Relaxed structures: I4/mmm Ca4As2O(001) on P42/mnm SnO2(110)

2 cells of Ca4As2O(001) on 2 of SnO2(110), with [110] along [001]; the film is strained by +4.9% and +0.0% in the plane and −0.9% along its normal. The learned potential PET-MAD placed the film on the substrate, for up to three pairs of terminations. DFT then relaxed up to 6 Å on each side of the interface, with the rest of the substrate held and the rest of the film rigid, and the same atoms of each slab alone.

The interface (12 As, 24 Ca, 54 O and 24 Sn atoms), relaxed in r2SCAN+rVV10:
114
Lattice="6.4097 0 0 0 6.7203 0 0 0 56" pbc="T T F"
O 3.204 0 7.363
O 6.409 0 7.363
O 1.602 2.111 8.536
O 4.807 2.111 8.536
O 1.602 4.6 8.533
O 4.806 4.6 8.533
Sn 1.602 6.716 8.528
Sn 4.807 6.716 8.528
Sn 3.204 3.356 8.798
Sn 6.409 3.356 8.798
O 0.001 6.716 9.976
O 3.206 6.716 9.976
O -0.001 3.359 10.791
O 3.204 3.359 10.791
Sn 0 6.718 12.022
Sn 3.205 6.718 12.022
O 1.603 1.313 12.069
O 4.807 1.313 12.069
Sn 1.602 3.358 12.111
Sn 4.807 3.358 12.111
O 1.602 5.403 12.07
O 4.807 5.403 12.07
O 0 3.36 13.368
O 3.205 3.36 13.368
O 0 0 14.116
O 3.205 0 14.116
Sn 1.602 0 15.422
Sn 4.807 0 15.422
O 1.602 2.054 15.422
O 4.807 2.054 15.422
Sn 0 3.36 15.422
Sn 3.205 3.36 15.422
O 1.602 4.666 15.422
O 4.807 4.666 15.422
O 0 0 16.728
O 3.205 0 16.728
O 0 3.36 17.476
O 3.205 3.36 17.476
Sn 0 0 18.782
Sn 3.205 0 18.782
O 1.602 1.306 18.782
O 4.807 1.306 18.782
Sn 1.602 3.36 18.782
Sn 4.807 3.36 18.782
O 1.602 5.414 18.782
O 4.807 5.414 18.782
O 0 3.36 20.088
O 3.205 3.36 20.088
O 0 0 20.836
O 3.205 0 20.836
O 1.613 2.035 22.145
Sn 0.012 3.346 22.125
Sn 3.199 3.365 22.115
O 1.595 4.66 22.105
Sn 1.576 6.705 22.126
O 4.802 2.049 22.186
O 4.82 4.661 22.172
Sn 4.836 6.717 22.153
O 3.183 6.654 23.404
O 0.027 6.701 23.558
O 0.068 3.339 24.169
O 3.161 3.436 24.168
O 4.741 1.243 25.327
Sn 4.82 3.279 25.38
Sn 3.206 6.638 25.362
Sn 1.625 3.411 25.577
O 1.596 5.454 25.687
Sn 6.364 0.06 25.775
O 4.762 5.374 25.78
O 1.71 1.279 25.871
O 6.369 3.336 26.74
O 3.314 3.218 26.784
Ca 2.313 1.637 28.229
Ca 5.127 4.362 28.303
As 5.545 0.699 28.635
As 2.196 4.396 29.256
Ca 0.576 2.721 31.044
Ca 0.61 6.079 30.97
Ca 3.809 6.111 30.988
O 2.22 1.073 31.152
Ca 3.762 2.78 31.18
O 5.393 4.384 31.171
As 5.401 1.053 33.07
As 2.196 4.413 33.07
Ca 2.195 1.054 33.601
Ca 5.4 4.414 33.601
Ca 5.4 1.055 36.008
Ca 2.196 4.415 36.008
As 2.194 1.053 36.539
As 5.399 4.413 36.539
O 5.4 1.055 38.607
Ca 0.593 2.734 38.609
Ca 3.797 2.734 38.609
O 2.195 4.415 38.607
Ca 0.592 6.094 38.609
Ca 3.798 6.094 38.609
As 2.196 1.053 40.678
As 5.401 4.413 40.678
Ca 5.4 1.054 41.209
Ca 2.195 4.414 41.209
Ca 2.196 1.055 43.616
Ca 5.4 4.415 43.616
As 5.399 1.053 44.147
As 2.194 4.413 44.147
Ca 0.59 2.731 46.21
Ca 3.798 2.732 46.212
Ca 0.593 6.092 46.212
Ca 3.794 6.091 46.21
O 2.194 1.053 46.256
O 5.399 4.413 46.256
As 5.399 1.044 48.29
As 2.194 4.404 48.29
Ca 2.198 1.062 48.683
Ca 5.402 4.423 48.683

The strained slab of I4/mmm Ca4As2O(001) alone (12 As, 24 Ca and 6 O atoms), relaxed in r2SCAN+rVV10:
42
Lattice="6.4097 0 0 0 6.7203 0 0 0 33.6" pbc="T T F"
Ca 2.199 1.031 6.72
Ca 5.411 4.387 6.718
As 5.405 0.985 7.114
As 2.202 4.344 7.113
O 2.201 1.003 9.139
O 5.407 4.363 9.135
Ca 0.594 2.679 9.197
Ca 3.804 2.686 9.191
Ca 0.603 6.04 9.192
Ca 3.803 6.044 9.189
As 5.406 1.003 11.269
As 2.201 4.363 11.269
Ca 2.2 1.004 11.8
Ca 5.405 4.364 11.8
Ca 5.405 1.004 14.207
Ca 2.201 4.365 14.207
As 2.199 1.003 14.738
As 5.404 4.363 14.738
O 5.405 1.005 16.806
Ca 0.599 2.684 16.808
Ca 3.802 2.683 16.808
O 2.2 4.365 16.806
Ca 0.597 6.044 16.808
Ca 3.803 6.044 16.808
As 2.201 1.003 18.877
As 5.406 4.363 18.877
Ca 5.405 1.004 19.408
Ca 2.2 4.364 19.408
Ca 2.201 1.004 21.815
Ca 5.405 4.365 21.815
As 5.404 1.003 22.346
As 2.199 4.363 22.346
Ca 0.595 2.681 24.409
Ca 3.803 2.681 24.411
Ca 0.598 6.042 24.411
Ca 3.8 6.041 24.409
O 2.199 1.003 24.455
O 5.404 4.363 24.455
As 5.404 0.994 26.489
As 2.199 4.354 26.489
Ca 2.203 1.012 26.882
Ca 5.408 4.372 26.882
